Relaxed structures from a DFT study of Co at the coincidence interface of Cu(111) with bcc Ta(110)

They can include metastable forms and reference structures, such as a clean host or a free molecule. Learned potentials proposed many of the starting structures, and made any amorphous part.

A periodic cell (CoCu97Ta40, net moment 1.2 μB), relaxed in r2SCAN with the first 24 atoms held:
138
Lattice="7.5846 4.379 0 -2.5282 8.7579 0 0.9129 1.7468 23.9855" pbc="T T T"
Ta 0.338 3.872 20.048
Ta 3.619 4.77 20.002
Ta 6.896 5.652 20.015
Ta 4.634 7.392 20.05
Ta -0.975 8.268 20.037
Ta 0.043 10.903 19.997
Ta 3.338 11.817 20.033
Ta 1.357 6.507 20.109
Ta 2.33 9.189 20.098
Ta 5.619 10.016 20.083
Cu 1.108 2.26 22.237
Cu 2.27 4.449 22.222
Cu 5.094 4.63 22.236
Cu 1.385 11.192 22.22
Cu 3.554 6.615 22.31
Cu 6.22 6.824 22.319
Cu 0.084 9.008 22.298
Cu 5.026 13.202 22.303
Cu 4.904 8.844 22.408
Cu 3.815 10.988 22.425
Cu 6.289 11.154 22.401
Cu 7.389 9.021 22.455
Cu 1.112 6.769 22.619
Cu 2.482 8.844 22.604
Cu 2.808 2.09 0.34
Cu 0.25 2.045 0.415
Cu 4.063 4.249 0.404
Cu 6.588 4.238 0.395
Cu -0.972 8.672 0.378
Cu 2.805 10.815 0.418
Cu 1.523 4.211 0.503
Cu 5.311 6.421 0.508
Cu 4.075 8.602 0.517
Cu 1.532 8.65 0.507
Cu 5.35 10.841 0.457
Cu -1.03 4.243 0.593
Cu 2.805 6.385 0.557
Cu 0.246 6.463 0.601
Cu 1.554 1.346 2.471
Cu 2.816 3.52 2.502
Cu 5.341 3.523 2.487
Cu 6.605 5.703 2.51
Cu 1.534 10.103 2.512
Cu 4.052 10.087 2.529
Cu 5.337 12.291 2.494
Cu 0.268 3.505 2.556
Cu -1.028 5.708 2.603
Cu 1.516 5.692 2.589
Cu 4.064 5.692 2.561
Cu 0.251 7.918 2.571
Cu 2.775 7.888 2.57
Cu 5.299 7.88 2.596
Cu 0.288 0.604 4.56
Cu 1.548 2.793 4.571
Cu 4.074 2.793 4.568
Cu 0.24 4.971 4.63
Cu 2.79 4.977 4.604
Cu 5.338 4.98 4.573
Cu -1.019 7.165 4.636
Cu 1.503 7.158 4.641
Cu 4.03 7.16 4.639
Cu 6.583 7.165 4.602
Cu 2.781 9.343 4.612
Cu 0.267 9.363 4.602
Cu 4.064 11.541 4.574
Cu 5.286 9.346 4.652
Cu 0.28 2.068 6.613
Cu 2.803 2.062 6.642
Cu 6.604 4.239 6.607
Cu 1.515 4.261 6.644
Cu 4.064 4.259 6.616
Cu 5.314 6.448 6.643
Cu 2.795 10.786 6.641
Cu 0.236 6.426 6.716
Cu 2.761 6.437 6.708
Cu -1.004 8.619 6.683
Cu 1.516 8.603 6.704
Cu 6.559 8.626 6.691
Cu 5.292 10.795 6.72
Cu 4.02 8.605 6.75
Cu 2.777 3.57 8.646
Cu 6.603 5.702 8.615
Cu 2.799 12.233 8.607
Cu 1.502 1.345 8.694
Cu 0.268 3.529 8.695
Cu 4.059 5.749 8.687
Cu 1.52 10.044 8.713
Cu -1.008 5.712 8.804
Cu 1.515 5.707 8.8
Cu 0.249 7.886 8.787
Cu 5.335 7.91 8.781
Cu 5.283 12.248 8.758
Cu 2.773 7.877 8.917
Cu 4.015 10.039 8.854
Cu 5.353 4.907 10.56
Cu 1.466 11.575 10.587
Cu 6.685 7.044 10.73
Cu 1.589 2.855 10.768
Cu 2.944 5.085 10.849
Cu 0.137 9.441 10.765
Cu 5.249 13.683 10.806
Cu 0.278 4.871 10.877
Cu -1.05 7.242 10.875
Cu 4.239 7.254 10.945
Cu 5.392 9.437 10.936
Cu 3.892 11.467 10.916
Cu 1.425 7.068 10.967
Co 2.578 9.303 11.135
Ta 0.952 1.715 13.106
Ta 1.931 4.332 13.129
Ta 5.28 5.259 13.064
Ta 6.266 7.885 13.133
Ta 1.773 11.335 13.082
Ta -0.296 6.105 13.172
Ta 2.96 6.953 13.178
Ta 0.769 8.71 13.152
Ta 3.991 9.581 13.19
Ta 5.029 12.23 13.152
Ta 0.327 3.906 15.431
Ta 3.621 4.768 15.386
Ta 6.903 5.663 15.395
Ta -0.928 8.28 15.432
Ta 0.08 10.903 15.389
Ta 3.367 11.793 15.425
Ta 1.343 6.522 15.473
Ta 4.624 7.397 15.451
Ta 2.357 9.157 15.485
Ta 5.633 10.034 15.467
Ta 0.961 1.71 17.715
Ta 1.97 4.341 17.728
Ta 5.25 5.216 17.713
Ta 1.707 11.344 17.721
Ta 5.004 12.223 17.746
Ta -0.305 6.079 17.794
Ta 2.974 6.972 17.782
Ta 6.263 7.836 17.755
Ta 0.704 8.711 17.772
Ta 3.986 9.6 17.792

A periodic cell (CoCu97Ta40, net moment 1.3 μB), relaxed in r2SCAN with the first 24 atoms held:
138
Lattice="7.5846 4.379 0 -2.5282 8.7579 0 0.9129 1.7468 23.9855" pbc="T T T"
Ta 0.338 3.872 20.048
Ta 3.619 4.77 20.002
Ta 6.896 5.652 20.015
Ta 4.634 7.392 20.05
Ta -0.975 8.268 20.037
Ta 0.043 10.903 19.997
Ta 3.338 11.817 20.033
Ta 1.357 6.507 20.109
Ta 2.33 9.189 20.098
Ta 5.619 10.016 20.083
Cu 1.108 2.26 22.237
Cu 2.27 4.449 22.222
Cu 5.094 4.63 22.236
Cu 1.385 11.192 22.22
Cu 3.554 6.615 22.31
Cu 6.22 6.824 22.319
Cu 0.084 9.008 22.298
Cu 5.026 13.202 22.303
Cu 4.904 8.844 22.408
Cu 3.815 10.988 22.425
Cu 6.289 11.154 22.401
Cu 7.389 9.021 22.455
Cu 1.112 6.769 22.619
Cu 2.482 8.844 22.604
Cu 2.821 2.088 0.338
Cu 0.263 2.042 0.414
Cu 4.077 4.246 0.404
Cu 6.602 4.236 0.394
Cu -0.958 8.669 0.376
Cu 2.82 10.812 0.418
Cu 1.535 4.208 0.501
Cu 5.324 6.418 0.508
Cu 1.546 8.647 0.509
Cu 4.089 8.599 0.515
Cu 5.365 10.838 0.456
Cu -1.016 4.239 0.596
Cu 2.817 6.381 0.556
Cu 0.26 6.458 0.604
Cu 1.581 1.341 2.467
Cu 2.841 3.514 2.499
Cu 5.368 3.518 2.485
Cu 6.63 5.699 2.51
Cu 1.561 10.098 2.511
Cu 4.079 10.081 2.528
Cu 5.365 12.286 2.492
Cu 0.292 3.499 2.559
Cu -1.002 5.702 2.608
Cu 1.54 5.685 2.591
Cu 4.088 5.686 2.561
Cu 0.278 7.911 2.574
Cu 2.801 7.881 2.571
Cu 5.323 7.874 2.599
Cu 0.327 0.599 4.556
Cu 1.586 2.785 4.568
Cu 4.112 2.787 4.564
Cu 0.276 4.961 4.639
Cu 2.826 4.967 4.605
Cu 5.376 4.973 4.571
Cu 1.54 7.145 4.644
Cu 4.066 7.149 4.642
Cu -0.98 7.157 4.641
Cu 6.618 7.158 4.606
Cu 2.819 9.335 4.608
Cu 0.306 9.355 4.597
Cu 4.105 11.534 4.571
Cu 5.325 9.337 4.656
Cu 0.328 2.063 6.612
Cu 2.853 2.052 6.633
Cu 1.563 4.247 6.649
Cu 4.114 4.249 6.616
Cu 6.656 4.233 6.601
Cu 2.849 10.778 6.631
Cu 0.284 6.412 6.729
Cu 2.811 6.418 6.713
Cu 5.361 6.436 6.651
Cu -0.954 8.611 6.678
Cu 1.564 8.59 6.693
Cu 4.072 8.593 6.746
Cu 6.606 8.616 6.707
Cu 5.345 10.783 6.725
Cu 2.84 3.554 8.645
Cu 6.669 5.697 8.615
Cu 2.87 12.228 8.597
Cu 0.329 3.519 8.709
Cu 4.123 5.726 8.708
Cu 1.582 10.039 8.688
Cu -0.962 10.099 8.686
Cu 5.346 12.237 8.749
Cu -0.957 5.692 8.84
Cu 1.576 5.686 8.813
Cu 0.303 7.877 8.785
Cu 5.391 7.896 8.803
Cu 2.83 7.844 8.87
Cu 4.091 10.017 8.851
Cu 5.456 4.895 10.574
Cu 1.562 11.585 10.571
Cu 6.754 7.042 10.744
Cu 1.674 2.859 10.782
Cu 0.222 9.455 10.753
Cu 5.343 13.682 10.784
Cu 0.336 4.868 10.889
Cu 3.021 5.075 10.885
Cu -0.999 7.241 10.875
Cu 3.968 11.436 10.896
Cu 1.465 7.064 10.962
Cu 4.296 7.238 10.958
Cu 2.657 9.257 10.968
Co 5.449 9.425 11.071
Ta 0.953 1.719 13.097
Ta 1.931 4.343 13.144
Ta 5.233 5.243 13.071
Ta 6.236 7.895 13.128
Ta 1.71 11.329 13.083
Ta 5.016 12.235 13.143
Ta -0.328 6.095 13.175
Ta 2.954 6.962 13.18
Ta 0.714 8.69 13.153
Ta 4 9.602 13.185
Ta 0.317 3.909 15.436
Ta 3.606 4.772 15.403
Ta 6.884 5.67 15.385
Ta -0.951 8.284 15.437
Ta 0.067 10.902 15.391
Ta 3.348 11.796 15.414
Ta 1.329 6.53 15.471
Ta 4.605 7.404 15.456
Ta 2.345 9.161 15.466
Ta 5.622 10.037 15.478
Ta 0.953 1.712 17.712
Ta 1.964 4.343 17.732
Ta 5.242 5.217 17.714
Ta 1.701 11.345 17.719
Ta 4.995 12.225 17.748
Ta -0.311 6.083 17.797
Ta 2.967 6.975 17.779
Ta 6.256 7.838 17.758
Ta 0.696 8.715 17.769
Ta 3.978 9.603 17.79

A periodic cell (CoCu97Ta40, net moment 1.2 μB), relaxed in r2SCAN with the first 24 atoms held:
138
Lattice="7.5846 4.379 0 -2.5282 8.7579 0 0.9129 1.7468 23.9855" pbc="T T T"
Ta 0.338 3.872 20.048
Ta 3.619 4.77 20.002
Ta 6.896 5.652 20.015
Ta 4.634 7.392 20.05
Ta -0.975 8.268 20.037
Ta 0.043 10.903 19.997
Ta 3.338 11.817 20.033
Ta 1.357 6.507 20.109
Ta 2.33 9.189 20.098
Ta 5.619 10.016 20.083
Cu 1.108 2.26 22.237
Cu 2.27 4.449 22.222
Cu 5.094 4.63 22.236
Cu 1.385 11.192 22.22
Cu 3.554 6.615 22.31
Cu 6.22 6.824 22.319
Cu 0.084 9.008 22.298
Cu 5.026 13.202 22.303
Cu 4.904 8.844 22.408
Cu 3.815 10.988 22.425
Cu 6.289 11.154 22.401
Cu 7.389 9.021 22.455
Cu 1.112 6.769 22.619
Cu 2.482 8.844 22.604
Cu 2.812 2.096 0.338
Cu 0.255 2.05 0.415
Cu 6.593 4.244 0.395
Cu 4.067 4.255 0.404
Cu -0.968 8.677 0.378
Cu 2.81 10.82 0.418
Cu 1.526 4.218 0.504
Cu 5.315 6.427 0.508
Cu 4.079 8.608 0.516
Cu 1.536 8.656 0.507
Cu 5.354 10.847 0.456
Cu -1.025 4.248 0.594
Cu 2.809 6.391 0.559
Cu 0.25 6.468 0.601
Cu 1.562 1.356 2.471
Cu 2.824 3.53 2.502
Cu 5.349 3.533 2.486
Cu 6.613 5.714 2.51
Cu 1.541 10.113 2.511
Cu 4.059 10.098 2.529
Cu 5.346 12.302 2.494
Cu 0.275 3.515 2.559
Cu -1.021 5.719 2.603
Cu 1.523 5.703 2.59
Cu 4.072 5.702 2.562
Cu 0.259 7.927 2.573
Cu 2.783 7.898 2.571
Cu 5.306 7.891 2.597
Cu 0.3 0.62 4.56
Cu 1.56 2.809 4.571
Cu 4.085 2.808 4.567
Cu 0.251 4.987 4.633
Cu 2.8 4.992 4.604
Cu 5.35 4.994 4.573
Cu -1.007 7.181 4.64
Cu 1.514 7.172 4.644
Cu 4.04 7.173 4.639
Cu 6.593 7.18 4.602
Cu 0.279 9.378 4.602
Cu 2.79 9.359 4.612
Cu 4.076 11.556 4.574
Cu 5.298 9.361 4.65
Cu 0.294 2.09 6.612
Cu 2.817 2.081 6.641
Cu 1.529 4.282 6.646
Cu 4.079 4.278 6.616
Cu 6.621 4.259 6.607
Cu 5.327 6.466 6.645
Cu 2.811 10.808 6.639
Cu 0.252 6.448 6.726
Cu 2.774 6.452 6.709
Cu -0.989 8.639 6.686
Cu 1.528 8.623 6.706
Cu 4.034 8.624 6.743
Cu 6.572 8.646 6.691
Cu 5.309 10.815 6.72
Cu 2.79 3.594 8.644
Cu 6.623 5.728 8.613
Cu 2.819 12.263 8.608
Cu 1.519 1.37 8.694
Cu 0.284 3.557 8.695
Cu 4.074 5.769 8.691
Cu 1.535 10.08 8.707
Cu -0.986 5.736 8.808
Cu 1.534 5.738 8.82
Cu 0.271 7.913 8.807
Cu 5.348 7.933 8.783
Cu 4.041 10.062 8.841
Cu 5.304 12.268 8.761
Cu 2.782 7.883 8.892
Cu 4.012 2.882 10.592
Cu 5.378 4.951 10.561
Cu 6.706 7.08 10.729
Cu 1.6 2.882 10.77
Cu 0.167 9.492 10.769
Cu 5.267 13.704 10.801
Cu 0.312 4.91 10.869
Cu 2.954 5.131 10.863
Cu -1.026 7.28 10.887
Cu 5.43 9.47 10.945
Cu 3.902 11.486 10.913
Cu 4.256 7.289 10.954
Cu 2.614 9.308 10.976
Co 1.436 7.117 11.079
Ta 0.947 1.714 13.1
Ta 1.944 4.327 13.13
Ta 5.27 5.234 13.073
Ta 6.253 7.876 13.136
Ta 0.736 8.678 13.143
Ta 1.751 11.322 13.084
Ta -0.289 6.098 13.172
Ta 2.952 6.945 13.18
Ta 4 9.587 13.184
Ta 5.028 12.218 13.157
Ta 0.327 3.896 15.43
Ta 3.618 4.759 15.399
Ta 6.895 5.657 15.395
Ta -0.939 8.271 15.442
Ta 0.078 10.889 15.382
Ta 3.361 11.783 15.419
Ta 1.341 6.518 15.48
Ta 4.618 7.394 15.451
Ta 2.359 9.151 15.471
Ta 5.634 10.027 15.467
Ta 0.958 1.706 17.713
Ta 1.969 4.338 17.732
Ta 5.247 5.211 17.715
Ta 1.706 11.339 17.72
Ta 5.002 12.219 17.748
Ta -0.307 6.076 17.796
Ta 2.973 6.97 17.779
Ta 6.261 7.832 17.755
Ta 0.703 8.708 17.772
Ta 3.985 9.598 17.79

A periodic cell (CoCu97Ta40, net moment 1.2 μB), relaxed in r2SCAN with the first 24 atoms held:
138
Lattice="7.5846 4.379 0 -2.5282 8.7579 0 0.9129 1.7468 23.9855" pbc="T T T"
Ta 0.338 3.872 20.048
Ta 3.619 4.77 20.002
Ta 6.896 5.652 20.015
Ta 4.634 7.392 20.05
Ta -0.975 8.268 20.037
Ta 0.043 10.903 19.997
Ta 3.338 11.817 20.033
Ta 1.357 6.507 20.109
Ta 2.33 9.189 20.098
Ta 5.619 10.016 20.083
Cu 1.108 2.26 22.237
Cu 2.27 4.449 22.222
Cu 5.094 4.63 22.236
Cu 1.385 11.192 22.22
Cu 3.554 6.615 22.31
Cu 6.22 6.824 22.319
Cu 0.084 9.008 22.298
Cu 5.026 13.202 22.303
Cu 4.904 8.844 22.408
Cu 3.815 10.988 22.425
Cu 6.289 11.154 22.401
Cu 7.389 9.021 22.455
Cu 1.112 6.769 22.619
Cu 2.482 8.844 22.604
Cu 2.828 2.095 0.337
Cu 0.269 2.049 0.413
Cu 6.608 4.243 0.394
Cu 4.082 4.253 0.403
Cu -0.951 8.676 0.374
Cu 2.826 10.819 0.418
Cu 1.54 4.216 0.503
Cu 5.329 6.424 0.509
Cu 4.095 8.606 0.516
Cu 1.552 8.653 0.508
Cu 5.371 10.844 0.454
Cu -1.011 4.245 0.597
Cu 2.822 6.389 0.557
Cu 0.265 6.465 0.605
Cu 1.592 1.354 2.465
Cu 2.852 3.527 2.499
Cu 5.378 3.532 2.484
Cu 6.641 5.712 2.51
Cu 1.572 10.111 2.51
Cu 4.09 10.094 2.527
Cu 5.376 12.298 2.488
Cu 0.302 3.511 2.56
Cu -0.992 5.714 2.608
Cu 1.55 5.698 2.592
Cu 4.098 5.699 2.562
Cu 0.289 7.924 2.573
Cu 2.812 7.894 2.572
Cu 5.333 7.886 2.601
Cu 0.345 0.616 4.551
Cu 1.601 2.804 4.566
Cu 4.129 2.805 4.562
Cu 0.29 4.978 4.64
Cu 2.84 4.986 4.606
Cu 5.39 4.993 4.573
Cu -0.964 7.176 4.637
Cu 1.556 7.165 4.645
Cu 4.082 7.166 4.645
Cu 6.632 7.175 4.609
Cu 0.323 9.375 4.596
Cu 2.836 9.353 4.61
Cu 4.121 11.554 4.567
Cu 5.34 9.354 4.657
Cu 0.351 2.085 6.607
Cu 2.874 2.077 6.632
Cu 1.583 4.271 6.649
Cu 4.132 4.273 6.616
Cu 6.678 4.261 6.596
Cu 2.87 10.805 6.631
Cu 0.305 6.438 6.724
Cu 2.831 6.442 6.717
Cu 5.378 6.46 6.66
Cu -0.931 8.634 6.676
Cu 1.588 8.616 6.695
Cu 6.622 8.634 6.711
Cu 5.366 10.81 6.714
Cu 4.094 8.613 6.752
Cu 2.862 3.581 8.649
Cu 6.699 5.731 8.612
Cu 2.898 12.27 8.595
Cu 1.593 1.367 8.685
Cu 0.354 3.545 8.704
Cu 4.141 5.752 8.716
Cu 1.608 10.072 8.688
Cu 5.374 12.265 8.743
Cu -0.928 5.726 8.813
Cu 1.6 5.714 8.807
Cu 0.336 7.907 8.785
Cu 5.404 7.913 8.838
Cu 4.108 10.052 8.825
Cu 2.868 7.867 8.889
Cu 5.489 4.961 10.57
Cu 1.603 11.631 10.57
Cu 1.705 2.879 10.787
Cu 6.801 7.079 10.752
Cu 0.256 9.493 10.752
Cu 5.371 13.703 10.78
Cu 0.366 4.9 10.875
Cu 3.042 5.091 10.891
Cu -0.955 7.277 10.883
Cu 5.473 9.464 10.949
Cu 3.993 11.477 10.877
Cu 1.51 7.09 10.957
Cu 2.684 9.289 10.956
Co 4.332 7.245 11.118
Ta 0.949 1.717 13.104
Ta 1.927 4.33 13.137
Ta 5.203 5.225 13.069
Ta 6.196 7.854 13.139
Ta 0.702 8.677 13.147
Ta 1.695 11.299 13.074
Ta 5.03 12.229 13.143
Ta -0.328 6.08 13.175
Ta 2.966 6.964 13.191
Ta 3.994 9.595 13.178
Ta 0.303 3.898 15.426
Ta 3.598 4.759 15.41
Ta 6.882 5.653 15.391
Ta -0.951 8.272 15.438
Ta 0.058 10.893 15.392
Ta 3.343 11.785 15.401
Ta 1.327 6.52 15.472
Ta 4.607 7.395 15.472
Ta 2.339 9.156 15.463
Ta 5.615 10.031 15.47
Ta 0.949 1.707 17.714
Ta 1.96 4.339 17.73
Ta 5.241 5.21 17.717
Ta 1.697 11.34 17.718
Ta 4.995 12.221 17.744
Ta -0.315 6.079 17.795
Ta 2.965 6.972 17.781
Ta 6.254 7.834 17.758
Ta 0.695 8.71 17.769
Ta 3.977 9.6 17.792

A periodic cell (CoCu97Ta40, net moment 1.3 μB), relaxed in r2SCAN with the first 24 atoms held:
138
Lattice="7.5846 4.379 0 -2.5282 8.7579 0 0.9129 1.7468 23.9855" pbc="T T T"
Ta 0.338 3.872 20.048
Ta 3.619 4.77 20.002
Ta 6.896 5.652 20.015
Ta 4.634 7.392 20.05
Ta -0.975 8.268 20.037
Ta 0.043 10.903 19.997
Ta 3.338 11.817 20.033
Ta 1.357 6.507 20.109
Ta 2.33 9.189 20.098
Ta 5.619 10.016 20.083
Cu 1.108 2.26 22.237
Cu 2.27 4.449 22.222
Cu 5.094 4.63 22.236
Cu 1.385 11.192 22.22
Cu 3.554 6.615 22.31
Cu 6.22 6.824 22.319
Cu 0.084 9.008 22.298
Cu 5.026 13.202 22.303
Cu 4.904 8.844 22.408
Cu 3.815 10.988 22.425
Cu 6.289 11.154 22.401
Cu 7.389 9.021 22.455
Cu 1.112 6.769 22.619
Cu 2.482 8.844 22.604
Cu 2.802 2.092 0.339
Cu 0.245 2.047 0.415
Cu 6.582 4.241 0.396
Cu 4.058 4.251 0.405
Cu -0.978 8.674 0.378
Cu 2.8 10.817 0.418
Cu 1.518 4.213 0.503
Cu 5.306 6.424 0.507
Cu 4.07 8.606 0.517
Cu 1.526 8.653 0.506
Cu 5.343 10.843 0.458
Cu -1.034 4.246 0.592
Cu 2.8 6.388 0.557
Cu 0.24 6.465 0.599
Cu 1.542 1.349 2.473
Cu 2.806 3.523 2.503
Cu 5.33 3.526 2.489
Cu 6.594 5.708 2.512
Cu 1.522 10.107 2.512
Cu 4.04 10.092 2.531
Cu 5.325 12.295 2.496
Cu 0.259 3.509 2.556
Cu -1.038 5.714 2.602
Cu 1.506 5.697 2.586
Cu 4.054 5.697 2.561
Cu 0.239 7.922 2.57
Cu 2.765 7.894 2.569
Cu 5.29 7.887 2.594
Cu 0.27 0.609 4.565
Cu 1.532 2.797 4.572
Cu 4.057 2.798 4.572
Cu 0.227 4.978 4.627
Cu 2.776 4.983 4.601
Cu 5.323 4.985 4.574
Cu -1.037 7.172 4.639
Cu 1.486 7.165 4.635
Cu 4.016 7.169 4.634
Cu 6.568 7.173 4.599
Cu 0.248 9.368 4.602
Cu 2.763 9.352 4.615
Cu 5.272 9.355 4.65
Cu 4.047 11.547 4.58
Cu 0.258 2.075 6.614
Cu 2.78 2.066 6.645
Cu 6.579 4.243 6.616
Cu 1.498 4.268 6.639
Cu 4.045 4.265 6.62
Cu 5.295 6.457 6.637
Cu 0.215 6.437 6.713
Cu 2.741 6.445 6.692
Cu -1.03 8.626 6.689
Cu 1.491 8.611 6.699
Cu 4.002 8.622 6.745
Cu 6.541 8.638 6.684
Cu 2.774 10.796 6.652
Cu 5.269 10.805 6.731
Cu 2.75 3.575 8.646
Cu 6.576 5.708 8.614
Cu 2.771 12.234 8.63
Cu 1.472 1.351 8.702
Cu 0.242 3.54 8.686
Cu 4.033 5.76 8.675
Cu 1.489 10.056 8.714
Cu -1.028 5.725 8.801
Cu 1.492 5.718 8.785
Cu 0.218 7.9 8.793
Cu 5.309 7.923 8.765
Cu 5.248 12.255 8.78
Cu 2.748 7.878 8.866
Cu 3.996 10.067 8.893
Cu 3.944 2.836 10.609
Cu 5.314 4.917 10.55
Cu 6.645 7.059 10.711
Cu 1.538 2.858 10.764
Cu 2.906 5.107 10.831
Cu 0.11 9.452 10.782
Cu 5.21 13.696 10.821
Cu 0.271 4.886 10.862
Cu -1.091 7.251 10.885
Cu 4.214 7.261 10.934
Cu 5.387 9.436 10.921
Cu 1.393 7.09 10.96
Cu 2.579 9.278 10.99
Co 3.837 11.491 11.1
Ta 0.967 1.714 13.106
Ta 1.955 4.317 13.128
Ta 5.288 5.244 13.055
Ta 6.282 7.874 13.123
Ta 1.823 11.318 13.091
Ta -0.288 6.09 13.166
Ta 2.948 6.931 13.175
Ta 0.743 8.691 13.166
Ta 4.02 9.57 13.181
Ta 5.026 12.208 13.165
Ta 0.339 3.898 15.428
Ta 3.63 4.764 15.392
Ta 6.904 5.659 15.396
Ta 4.627 7.393 15.438
Ta -0.927 8.272 15.444
Ta 0.096 10.893 15.385
Ta 3.371 11.779 15.441
Ta 1.348 6.515 15.471
Ta 2.364 9.143 15.473
Ta 5.644 10.021 15.47
Ta 0.962 1.708 17.716
Ta 1.976 4.338 17.727
Ta 5.25 5.213 17.714
Ta 1.71 11.34 17.722
Ta 5.007 12.22 17.749
Ta -0.302 6.074 17.793
Ta 2.975 6.97 17.777
Ta 6.267 7.833 17.754
Ta 0.705 8.708 17.774
Ta 3.99 9.596 17.795

A periodic cell (CoCu97Ta40, net moment 1.4 μB), relaxed in r2SCAN with the first 24 atoms held:
138
Lattice="7.5846 4.379 0 -2.5282 8.7579 0 0.9129 1.7468 23.9855" pbc="T T T"
Ta 0.338 3.872 20.048
Ta 3.619 4.77 20.002
Ta 6.896 5.652 20.015
Ta 4.634 7.392 20.05
Ta -0.975 8.268 20.037
Ta 0.043 10.903 19.997
Ta 3.338 11.817 20.033
Ta 1.357 6.507 20.109
Ta 2.33 9.189 20.098
Ta 5.619 10.016 20.083
Cu 1.108 2.26 22.237
Cu 2.27 4.449 22.222
Cu 5.094 4.63 22.236
Cu 1.385 11.192 22.22
Cu 3.554 6.615 22.31
Cu 6.22 6.824 22.319
Cu 0.084 9.008 22.298
Cu 5.026 13.202 22.303
Cu 4.904 8.844 22.408
Cu 3.815 10.988 22.425
Cu 6.289 11.154 22.401
Cu 7.389 9.021 22.455
Cu 1.112 6.769 22.619
Cu 2.482 8.844 22.604
Cu 2.815 2.09 0.338
Cu 0.257 2.045 0.415
Cu 4.071 4.249 0.404
Cu 6.596 4.238 0.395
Cu -0.964 8.672 0.378
Cu 2.813 10.815 0.418
Cu 1.53 4.211 0.502
Cu 5.319 6.421 0.508
Cu 1.54 8.649 0.508
Cu 4.083 8.602 0.516
Cu 5.358 10.841 0.457
Cu -1.022 4.242 0.594
Cu 2.812 6.384 0.556
Cu 0.254 6.462 0.603
Cu 1.568 1.345 2.471
Cu 2.83 3.518 2.5
Cu 5.355 3.522 2.487
Cu 6.619 5.703 2.511
Cu 1.547 10.102 2.511
Cu 4.066 10.087 2.529
Cu 5.352 12.291 2.495
Cu 0.281 3.505 2.558
Cu -1.014 5.708 2.605
Cu 1.53 5.691 2.59
Cu 4.077 5.691 2.56
Cu 0.265 7.916 2.574
Cu 2.789 7.886 2.57
Cu 5.313 7.88 2.597
Cu 0.309 0.604 4.563
Cu 1.567 2.793 4.57
Cu 4.093 2.791 4.566
Cu 0.261 4.972 4.635
Cu 2.81 4.973 4.603
Cu 5.359 4.979 4.573
Cu -0.998 7.165 4.641
Cu 1.523 7.155 4.643
Cu 4.051 7.156 4.638
Cu 6.603 7.164 4.602
Cu 2.8 9.342 4.609
Cu 0.286 9.361 4.603
Cu 4.086 11.541 4.574
Cu 5.308 9.346 4.652
Cu 0.305 2.069 6.614
Cu 2.827 2.06 6.639
Cu 6.633 4.238 6.61
Cu 1.54 4.259 6.646
Cu 4.091 4.256 6.615
Cu 5.341 6.445 6.647
Cu 2.821 10.786 6.636
Cu 0.263 6.427 6.728
Cu 2.788 6.429 6.704
Cu -0.979 8.616 6.692
Cu 1.539 8.6 6.702
Cu 4.049 8.603 6.738
Cu 6.585 8.627 6.693
Cu 5.321 10.797 6.724
Cu 2.807 3.568 8.645
Cu 6.64 5.702 8.617
Cu 2.834 12.237 8.607
Cu 1.534 1.348 8.695
Cu 0.298 3.533 8.698
Cu 4.093 5.74 8.695
Cu 1.545 10.052 8.702
Cu -0.976 5.717 8.819
Cu 1.55 5.704 8.804
Cu 0.271 7.885 8.815
Cu 5.364 7.908 8.782
Cu 4.052 10.038 8.832
Cu 5.322 12.24 8.783
Cu 2.805 7.861 8.869
Cu 5.409 4.914 10.569
Cu 1.502 11.602 10.589
Cu 6.717 7.052 10.733
Cu 1.62 2.868 10.774
Cu 0.177 9.461 10.77
Cu 5.294 13.686 10.804
Cu 0.308 4.885 10.874
Cu 2.986 5.097 10.866
Cu 5.429 9.441 10.931
Cu 3.918 11.456 10.903
Cu 1.451 7.081 10.962
Co -1.028 7.261 11.008
Cu 4.265 7.259 10.955
Cu 2.622 9.278 10.975
Ta 0.954 1.708 13.1
Ta 1.943 4.327 13.13
Ta 5.237 5.249 13.074
Ta 6.26 7.875 13.132
Ta 1.746 11.318 13.089
Ta -0.312 6.113 13.161
Ta 2.958 6.956 13.187
Ta 0.727 8.685 13.158
Ta 4.008 9.585 13.18
Ta 5.017 12.218 13.151
Ta 0.322 3.905 15.425
Ta 3.613 4.766 15.4
Ta 6.894 5.661 15.393
Ta -0.941 8.275 15.446
Ta 0.073 10.899 15.389
Ta 3.355 11.785 15.421
Ta 1.339 6.525 15.474
Ta 4.619 7.398 15.451
Ta 2.354 9.154 15.467
Ta 5.624 10.029 15.472
Ta 0.957 1.708 17.716
Ta 1.966 4.341 17.727
Ta 5.246 5.215 17.715
Ta 1.703 11.342 17.719
Ta 4.998 12.222 17.748
Ta -0.309 6.079 17.796
Ta 2.971 6.972 17.781
Ta 6.26 7.836 17.755
Ta 0.701 8.711 17.773
Ta 3.982 9.599 17.79
